Relaxed structures from a DFT study of an interstitial O2 molecule in amorphous In-Ga-Zn oxide (In:Ga:Zn = 1:3:2)

They can include metastable forms and reference structures, such as a clean host or a free molecule. Learned potentials proposed many of the starting structures, and made any amorphous part.

A periodic cell (Ga36In12O98Zn24, charge -2), relaxed in HSE06:
170
Lattice="12.808 0 0 0 12.808 0 0 0 12.808" pbc="T T T"
Ga 4.925 7.875 0.013
Ga 1.847 7.838 0.23
O 1.591 9.664 0.206
O 0.578 2.92 0.286
O 10.541 1.652 0.415
Ga 4.867 4.83 0.369
O 7.935 12.713 0.441
O 10.406 7.748 0.768
O 4.817 9.559 0.784
Ga 8.264 10.966 0.782
In 1.6 0.994 0.892
O 9.936 4.405 0.898
O 5.279 0.291 1.209
O 7.779 2.468 1.201
O 5.167 6.476 1.218
O 12.137 10.628 1.397
O 2.701 11.991 1.437
In 11.02 12.466 1.392
O 5.362 3.562 1.575
Ga 7.003 0.846 1.693
O 8.01 7.038 1.664
Ga 9.864 2.678 1.859
Zn 9.667 6.055 1.862
O 2.378 7.624 1.991
Ga 0.48 3.562 2.064
O 9.588 10.898 2.085
O 2.101 2.604 2.243
O 7.152 10.483 2.223
Zn 1.018 11.184 2.167
O 0.133 0.244 2.252
In 10.907 9.182 2.251
Ga 6.481 6.738 2.538
Ga 4.139 12.426 2.497
Ga 5.505 9.7 2.555
O 10.029 0.83 2.81
O 11.687 2.987 2.826
O 0.705 5.189 2.803
Zn 7.007 3.455 2.931
In 3.94 3.048 2.982
O 12.369 7.925 2.954
Zn 2.458 5.977 3.107
Ga 1.305 8.394 3.272
O 7.086 0.868 3.52
O 8.877 3.11 3.465
O 5.857 8.159 3.461
O 4.556 10.959 3.478
O 3.84 0.987 3.701
O 3.912 4.991 3.743
O 1.357 10.131 3.741
Ga 8.414 10.541 3.686
O 6.904 5.462 3.849
O 10.059 5.869 3.75
O 9.659 9.161 3.932
In 12.108 1.105 3.966
In 12.238 6.222 4.192
Ga 8.828 1.198 4.284
O 5.592 3.071 4.402
Zn 10.522 3.762 4.484
O 1.651 7.157 4.613
O 1.066 1.872 4.872
Ga 8.513 5.732 4.868
O 8.84 12.035 4.918
O 12.123 11.969 4.902
Zn 5.587 1.199 5.004
O 10.53 1.794 5.133
Ga 5.243 4.843 5.088
O 7.219 10.065 5.1
Ga 2.591 0.973 5.167
Ga 0.809 11.007 5.286
Zn 6.227 8.445 5.539
O 2.37 11.976 5.455
O 12.038 4.649 5.554
Ga 9.808 8.432 5.591
O 4.277 8.873 5.558
O 11.463 7.619 5.684
In 4.166 10.865 5.681
O 8.312 7.337 5.826
Zn 10.569 11.632 5.944
O 9.242 4.461 5.98
O 5.698 12.312 5.971
Zn 0.477 3.24 6.122
Ga 7.379 11.604 6.118
O 8.242 1.553 6.191
In 3.001 7.358 6.23
O 3.876 1.422 6.377
O 6.557 4.752 6.422
O 4.248 5.716 6.449
Zn 7.713 3.307 6.635
O 0.571 9.936 6.729
O 9.979 9.909 6.706
Ga 10.066 1.639 6.928
Ga 12.601 8.275 6.925
O 11.979 2.086 7.08
Zn 10.75 5.086 7.126
O 1.116 7.073 7.322
O 1.814 3.761 7.384
O 6.42 7.986 7.523
O 10.412 12.752 7.578
Ga 4.02 0.267 7.808
O 9.871 6.641 7.896
Ga 8.068 7.194 7.935
O 3.788 11.251 7.861
O 7.678 11.284 7.911
Zn 0.969 5.301 8.092
O 3.425 8.104 8.114
In 5.454 5.032 8.163
Ga 9.189 10.327 8.32
O 12.386 1.798 8.416
O 9.786 2.907 8.38
O 11.984 4.737 8.623
O 11.968 8.677 8.613
O 6.842 3.177 8.714
O 2.626 0.958 8.817
Ga 2.376 2.791 8.794
Ga 5.08 7.988 8.785
Zn 0.33 10.319 8.774
O 5.407 0.643 8.926
O 4.129 3.517 9.097
O 7.337 5.914 9.065
O 8.897 8.662 9.135
Ga 11.32 0.047 9.198
Ga 10.55 7.686 9.226
Zn 1.83 7.815 9.187
Ga 11.448 3.123 9.398
Zn 6.941 12.336 9.415
Ga 8.374 2.595 9.517
Ga 3.508 10.415 9.517
O 0.111 12.044 9.493
Ga 5.44 2.334 9.607
O 10.123 11.192 9.65
O 1.854 9.642 9.747
O 4.929 6.358 9.757
O 1.573 6.003 9.895
O 5.039 9.439 9.893
O 8.278 0.831 9.961
O 1.297 2.711 10.315
O 11.018 1.411 10.477
In 1.638 0.365 10.551
Zn 12.644 5.585 10.688
O 11.106 6.844 10.73
Zn 3.302 5.931 10.805
Ga 6.898 6.145 10.842
O 3.374 11.606 11.045
O 11.343 4.073 11.113
Zn 6.473 9.787 11.172
O 6.345 11.662 11.16
O 8.67 3.176 11.257
Ga 10.075 10.442 11.31
O 5.773 1.978 11.361
O 11.62 9.508 11.545
O 8.636 6.116 11.615
In 9.229 0.87 11.778
O 6.477 7.844 11.757
In 4.869 0.192 11.872
Zn 2.266 3.197 11.912
Ga 9.691 4.631 11.885
O 6.145 4.8 11.852
Zn 11.927 2.333 12.041
O 3.348 7.573 11.978
O 2.986 1.312 12.105
Ga 11.643 7.792 12.21
O 8.503 9.75 12.169
O 0.519 12.666 12.241
O 3.263 4.727 12.347
Zn 0.132 10.755 12.297
O 10.245 11.919 12.328
Zn 6.971 3.117 12.383
O 0.399 6.915 12.44
Zn 8.437 7.745 12.731
Zn 3.217 10.601 12.782
